Relaxed structures from a DFT study of Cu on Zn's site at the prismatic stacking fault on (11-20) in ZnO (P63mc)

They can include metastable forms and reference structures, such as a clean host or a free molecule. Learned potentials proposed many of the starting structures, and made any amorphous part.

A guest at one site (CuO120Zn119, charge -1), relaxed in r2SCAN:
240
Lattice="10.4233 0 0 0 11.2085 0 -2.6058 0 24.4823" pbc="T T T"
Zn 0.017 0.934 0.688
O 3.248 0.933 0.701
Zn 5.231 0.936 0.672
O 8.467 0.929 0.698
O 0.639 4.672 0.699
Zn 2.618 4.668 0.692
O 5.845 4.677 0.7
Zn 7.82 4.665 0.682
Zn 0.005 6.536 0.69
O 3.238 6.538 0.701
Zn 5.218 6.538 0.695
O 8.452 6.537 0.694
O 0.643 10.272 0.699
Zn 2.622 10.277 0.689
O 5.849 10.27 0.709
Zn 7.825 10.277 0.688
O 0.637 1.867 2.318
Zn 2.616 1.866 2.307
O 5.842 1.861 2.326
Zn 7.817 1.864 2.298
Zn 0.003 3.732 2.304
O 3.239 3.735 2.317
Zn 5.22 3.728 2.301
O 8.449 3.734 2.31
O 0.628 7.471 2.315
Zn 2.607 7.473 2.309
O 5.841 7.471 2.322
Zn 7.819 7.47 2.305
Zn 0.002 9.34 2.305
O 3.235 9.339 2.318
Zn 5.215 9.339 2.312
O 8.448 9.338 2.316
Zn -0.002 0.932 3.923
O 3.231 0.932 3.936
Zn 5.21 0.929 3.929
O 8.444 0.934 3.93
O 0.625 4.667 3.931
Zn 2.604 4.668 3.925
O 5.836 4.665 3.933
Zn 7.814 4.667 3.92
Zn -0.003 6.534 3.924
O 3.23 6.537 3.934
Zn 5.209 6.531 3.927
O 8.442 6.536 3.931
O 0.625 10.271 3.933
Zn 2.603 10.274 3.927
O 5.838 10.269 3.94
Zn 7.816 10.275 3.924
Zn 2.599 1.87 5.545
Zn 7.811 1.869 5.541
Zn -0.006 3.73 5.542
Zn 5.206 3.729 5.543
O 8.439 3.738 5.548
O 0.62 7.466 5.55
Zn 2.599 7.473 5.545
Zn 7.811 7.473 5.542
Zn -0.007 9.334 5.543
Zn 5.205 9.332 5.548
O 0.621 1.863 5.551
O 5.833 1.861 5.556
O 3.227 3.737 5.551
O 5.832 7.464 5.553
O 3.226 9.34 5.552
O 8.438 9.341 5.55
Zn -0.011 0.921 7.158
O 3.225 0.939 7.167
Zn 5.201 0.92 7.162
O 8.437 0.94 7.165
O 0.619 4.66 7.165
Zn 2.595 4.678 7.159
O 5.831 4.659 7.167
Zn 7.807 4.678 7.157
Zn -0.011 6.525 7.158
O 3.225 6.543 7.167
Zn 5.201 6.524 7.16
O 8.436 6.544 7.165
O 0.619 10.264 7.166
Zn 2.595 10.283 7.159
O 5.831 10.263 7.17
Zn 7.807 10.283 7.158
O 0.627 1.857 8.777
Zn 2.604 1.875 8.791
O 5.84 1.856 8.78
Zn 7.816 1.875 8.79
Zn -0.002 3.725 8.79
O 3.234 3.743 8.778
Zn 5.21 3.724 8.792
O 8.445 3.744 8.777
O 0.627 7.461 8.777
Zn 2.604 7.479 8.791
O 5.839 7.46 8.779
Zn 7.816 7.479 8.79
Zn -0.002 9.329 8.79
O 3.233 9.347 8.778
Zn 5.21 9.328 8.793
O 8.445 9.347 8.778
Zn 0.015 0.965 10.377
O 3.257 0.991 10.384
Zn 5.227 0.965 10.38
O 8.468 0.992 10.385
O 0.651 4.608 10.385
Zn 2.622 4.635 10.379
O 5.862 4.608 10.387
Zn 7.833 4.635 10.378
Zn 0.015 6.57 10.378
O 3.256 6.596 10.385
Zn 5.227 6.569 10.38
O 8.468 6.597 10.385
O 0.65 10.212 10.385
Zn 2.621 10.238 10.378
O 5.862 10.211 10.388
Zn 7.833 10.239 10.379
O 0.651 0.994 12.245
O 5.863 0.993 12.249
O 3.257 4.608 12.248
O 8.469 4.608 12.248
O 0.651 6.598 12.246
O 5.863 6.597 12.249
O 3.257 10.211 12.246
O 8.469 10.212 12.248
Zn 2.622 0.965 12.255
Zn 7.834 0.965 12.257
Zn 0.016 4.637 12.257
Zn 5.228 4.636 12.26
Zn 2.622 6.569 12.257
Zn 7.834 6.569 12.258
Zn 0.016 10.241 12.257
Zn 5.228 10.24 12.26
Zn 0.001 1.878 13.842
Zn 5.213 1.877 13.848
Zn 2.608 3.725 13.847
Zn 7.818 3.726 13.846
Zn 0.001 7.481 13.844
Zn 5.213 7.481 13.848
Zn 2.607 9.329 13.845
Zn 7.818 9.33 13.846
O 3.237 1.858 13.85
O 8.448 1.858 13.853
O 0.631 3.745 13.854
O 5.842 3.745 13.858
O 3.236 7.461 13.854
O 8.447 7.462 13.855
O 0.63 9.349 13.854
O 5.842 9.349 13.857
O 0.623 0.941 15.461
Zn 2.6 0.923 15.474
O 5.836 0.943 15.469
Zn 7.811 0.924 15.477
Zn -0.005 4.681 15.477
O 3.229 4.662 15.467
Zn 5.205 4.679 15.482
O 8.441 4.662 15.467
O 0.623 6.547 15.466
Zn 2.6 6.526 15.477
O 5.835 6.545 15.469
Zn 7.811 6.527 15.478
Zn -0.006 10.286 15.476
O 3.23 10.265 15.463
Zn 5.206 10.286 15.48
O 8.441 10.266 15.466
Zn 0.004 1.872 17.087
O 3.232 1.863 17.072
Zn 5.208 1.87 17.1
O 8.449 1.867 17.079
O 0.63 3.741 17.08
Zn 2.611 3.73 17.097
O 5.839 3.74 17.088
Zn 7.816 3.732 17.093
Zn -0.002 7.479 17.089
O 3.233 7.473 17.077
Zn 5.211 7.477 17.095
O 8.443 7.471 17.083
O 0.627 9.345 17.081
Zn 2.606 9.341 17.092
O 5.839 9.344 17.085
Zn 7.817 9.34 17.094
O 0.635 0.937 18.692
Zn 2.616 0.936 18.721
O 5.853 0.934 18.702
Zn 7.827 0.934 18.708
O -1.972 4.674 18.698
Zn 0.007 4.674 18.705
O 3.236 4.684 18.696
Zn 5.211 4.671 18.717
O 0.629 6.543 18.697
Zn 2.609 6.546 18.707
O 5.842 6.542 18.706
Zn 7.819 6.539 18.71
O -1.968 10.273 18.701
Zn 0.012 10.279 18.712
O 3.239 10.273 18.697
Zn 5.216 10.28 18.715
O -1.966 1.878 20.308
Zn 0.023 1.871 20.323
O 3.275 1.913 20.261
Zn 5.224 1.865 20.339
O 0.637 3.746 20.315
Zn 2.619 3.739 20.331
O 5.857 3.745 20.325
Zn 7.831 3.739 20.325
O -1.968 7.471 20.32
Zn 0.012 7.472 20.325
O 3.239 7.475 20.314
Zn 5.214 7.484 20.328
O 0.639 9.334 20.315
O 5.856 9.345 20.32
Zn 7.829 9.343 20.327
Zn 2.622 9.365 20.343
O 0.562 0.932 21.931
O 5.893 0.936 21.939
Zn 7.871 0.934 21.94
Cu 2.597 0.983 21.899
O -1.96 4.676 21.94
Zn 0.019 4.668 21.942
O 3.246 4.686 21.942
Zn 5.222 4.673 21.942
O 0.64 6.54 21.94
O 5.85 6.545 21.941
Zn 7.827 6.541 21.941
Zn 2.621 6.554 21.943
O 3.27 10.226 21.95
O -1.96 10.262 21.941
Zn 0.031 10.276 21.94
Zn 5.213 10.293 21.945
Zn 0.034 1.865 23.548
Zn 5.227 1.861 23.545
Zn 2.627 3.719 23.547
O -1.958 1.875 23.569
O 3.284 1.897 23.61
O 0.643 3.742 23.562
O 5.862 3.741 23.555
Zn 7.835 3.736 23.555
O -1.966 7.469 23.561
Zn 0.013 7.471 23.558
O 3.242 7.47 23.571
Zn 5.217 7.482 23.557
O 0.64 9.334 23.565
O 5.86 9.342 23.565
Zn 7.833 9.342 23.556
Zn 2.623 9.357 23.551

A guest at one site (CuO120Zn119, charge -1), relaxed in r2SCAN:
240
Lattice="10.4233 0 0 0 11.2085 0 -2.6058 0 24.4823" pbc="T T T"
Zn 0.016 0.936 0.692
O 3.247 0.928 0.701
O 8.467 0.936 0.701
Zn 5.23 0.951 0.687
O 0.648 4.678 0.705
Zn 2.64 4.668 0.685
O 5.891 4.7 0.746
Zn 7.834 4.664 0.681
Zn 0.019 6.538 0.691
O 3.249 6.545 0.698
Zn 5.233 6.522 0.684
O 8.469 6.544 0.692
O 0.641 10.272 0.698
Zn 2.62 10.274 0.694
O 5.848 10.273 0.707
Zn 7.823 10.285 0.693
O 0.644 1.866 2.318
Zn 2.623 1.871 2.307
O 5.85 1.864 2.328
Zn 7.826 1.871 2.307
Zn 0.018 3.736 2.307
O 3.248 3.736 2.319
Zn 5.232 3.739 2.29
O 8.468 3.732 2.317
O 0.64 7.474 2.317
Zn 2.619 7.471 2.31
O 5.846 7.479 2.319
Zn 7.82 7.468 2.3
Zn 0.006 9.339 2.308
O 3.239 9.341 2.319
Zn 5.218 9.34 2.313
O 8.452 9.34 2.313
Zn 0.003 0.934 3.924
O 3.236 0.934 3.937
Zn 5.215 0.933 3.93
O 8.449 0.933 3.935
O 0.638 4.669 3.936
Zn 2.617 4.669 3.925
O 5.843 4.663 3.945
Zn 7.818 4.667 3.916
Zn 0.004 6.534 3.922
O 3.24 6.539 3.935
Zn 5.221 6.529 3.919
O 8.449 6.538 3.929
O 0.629 10.273 3.934
Zn 2.608 10.276 3.928
O 5.842 10.273 3.94
Zn 7.82 10.274 3.923
Zn 2.604 1.87 5.545
Zn 7.817 1.871 5.543
Zn -0.001 3.732 5.542
Zn 5.211 3.729 5.547
O 8.445 3.739 5.55
Zn 2.606 7.473 5.543
Zn 7.816 7.472 5.539
Zn -0.002 9.334 5.543
Zn 5.21 9.332 5.546
O 0.626 1.863 5.552
O 5.839 1.861 5.559
O 3.232 3.737 5.555
O 0.627 7.467 5.55
O 5.838 7.465 5.552
O 3.231 9.342 5.553
O 8.443 9.341 5.55
Zn -0.007 0.921 7.158
O 3.228 0.939 7.169
Zn 5.205 0.919 7.162
O 8.44 0.94 7.168
O 0.623 4.661 7.168
Zn 2.599 4.679 7.159
O 5.835 4.66 7.173
Zn 7.811 4.679 7.155
Zn -0.007 6.526 7.156
O 3.229 6.545 7.168
Zn 5.206 6.524 7.157
O 8.441 6.545 7.165
O 0.622 10.264 7.167
Zn 2.599 10.283 7.159
O 5.834 10.262 7.17
Zn 7.81 10.283 7.156
O 0.63 1.857 8.779
Zn 2.606 1.876 8.791
O 5.842 1.856 8.782
Zn 7.818 1.876 8.79
Zn 0 3.725 8.789
O 3.236 3.743 8.78
Zn 5.213 3.724 8.793
O 8.448 3.744 8.778
O 0.63 7.461 8.778
Zn 2.607 7.48 8.79
O 5.842 7.46 8.78
Zn 7.818 7.479 8.788
Zn 0 9.329 8.79
O 3.236 9.348 8.78
Zn 5.213 9.327 8.792
O 8.447 9.348 8.779
Zn 0.016 0.965 10.377
O 3.257 0.992 10.387
Zn 5.228 0.965 10.38
O 8.469 0.992 10.387
O 0.652 4.608 10.386
Zn 2.623 4.636 10.378
O 5.864 4.607 10.389
Zn 7.834 4.636 10.377
Zn 0.017 6.57 10.377
O 3.258 6.597 10.387
Zn 5.229 6.568 10.379
O 8.469 6.597 10.386
O 0.651 10.212 10.386
Zn 2.622 10.239 10.378
O 5.863 10.211 10.389
Zn 7.834 10.239 10.378
O 0.651 0.993 12.248
O 3.257 4.608 12.248
O 8.469 4.608 12.248
O 0.651 6.598 12.247
O 3.257 10.212 12.249
O 8.469 10.212 12.249
Zn 2.622 0.965 12.257
O 5.863 0.992 12.251
Zn 7.834 0.965 12.257
Zn 0.016 4.636 12.255
Zn 5.228 4.636 12.259
Zn 2.623 6.569 12.257
O 5.863 6.598 12.25
Zn 7.834 6.569 12.257
Zn 0.016 10.24 12.256
Zn 5.228 10.24 12.259
Zn -0.001 1.877 13.844
Zn 5.211 1.877 13.847
Zn 2.605 3.725 13.843
Zn 7.817 3.726 13.844
Zn 0 7.481 13.843
Zn 5.211 7.48 13.847
Zn 2.605 9.329 13.845
Zn 7.817 9.33 13.845
O 3.235 1.857 13.855
O 8.446 1.857 13.856
O 0.629 3.744 13.854
O 5.841 3.745 13.858
O 3.235 7.461 13.856
O 8.446 7.462 13.856
O 0.629 9.349 13.856
O 5.84 9.349 13.859
O 0.62 0.941 15.467
Zn 2.597 0.921 15.476
O 5.832 0.941 15.47
Zn 7.808 0.923 15.478
Zn -0.009 4.681 15.474
O 3.227 4.662 15.463
Zn 5.203 4.68 15.48
O 8.438 4.662 15.466
O 0.621 6.546 15.467
Zn 2.598 6.526 15.478
O 5.833 6.546 15.471
Zn 7.809 6.527 15.478
Zn -0.009 10.285 15.476
O 3.226 10.265 15.467
Zn 5.203 10.284 15.48
O 8.438 10.266 15.468
Zn -0.004 1.872 17.09
O 3.229 1.864 17.08
Zn 5.207 1.873 17.094
O 8.44 1.865 17.084
O 0.623 3.739 17.078
Zn 2.602 3.732 17.088
O 5.835 3.741 17.087
Zn 7.813 3.734 17.092
Zn -0.003 7.476 17.091
O 3.228 7.469 17.084
Zn 5.206 7.474 17.096
O 8.441 7.469 17.084
O 0.622 9.345 17.083
Zn 2.602 9.336 17.092
O 5.834 9.343 17.087
Zn 7.812 9.337 17.093
O 0.627 0.937 18.7
Zn 2.606 0.937 18.71
O 5.84 0.936 18.704
Zn 7.817 0.936 18.712
O -1.974 4.671 18.698
Zn 0.005 4.673 18.706
O 3.232 4.667 18.691
Zn 5.208 4.67 18.719
O 0.63 6.541 18.699
Zn 2.611 6.534 18.716
O 5.839 6.541 18.707
Zn 7.817 6.537 18.712
O -1.98 10.275 18.702
Zn -0.001 10.28 18.708
O 3.233 10.278 18.696
Zn 5.211 10.277 18.714
O -1.967 1.868 20.319
Zn 0.013 1.872 20.33
O 3.24 1.868 20.315
Zn 5.217 1.873 20.333
O 0.636 3.739 20.311
Zn 2.617 3.74 20.34
O 5.853 3.736 20.32
Zn 7.827 3.738 20.327
O -1.971 7.477 20.317
Zn 0.008 7.475 20.323
O 3.236 7.487 20.314
Zn 5.212 7.472 20.335
O 0.63 9.344 20.316
Zn 2.609 9.349 20.325
O 5.843 9.344 20.324
Zn 7.82 9.343 20.328
O 0.64 0.928 21.934
O 5.856 0.938 21.939
Zn 7.83 0.937 21.945
O -1.966 4.681 21.927
Zn 0.023 4.673 21.941
O 3.275 4.715 21.881
O 0.638 6.549 21.934
Zn 2.62 6.541 21.95
O 5.857 6.547 21.943
Zn 7.831 6.542 21.944
O -1.967 10.274 21.939
Zn 0.013 10.275 21.943
O 3.239 10.278 21.933
Zn 5.214 10.286 21.946
Zn 2.623 0.959 21.962
Zn 5.224 4.667 21.958
O 0.562 3.735 23.55
Cu 2.593 3.783 23.52
O 3.271 1.82 23.568
O -1.96 1.856 23.559
Zn 0.031 1.87 23.558
Zn 5.214 1.887 23.563
O 5.893 3.738 23.557
Zn 7.871 3.737 23.558
O -1.96 7.479 23.559
Zn 0.02 7.471 23.56
O 3.246 7.489 23.56
Zn 5.223 7.476 23.561
O 0.64 9.342 23.559
O 5.851 9.348 23.559
Zn 7.828 9.343 23.559
Zn 2.622 9.356 23.561
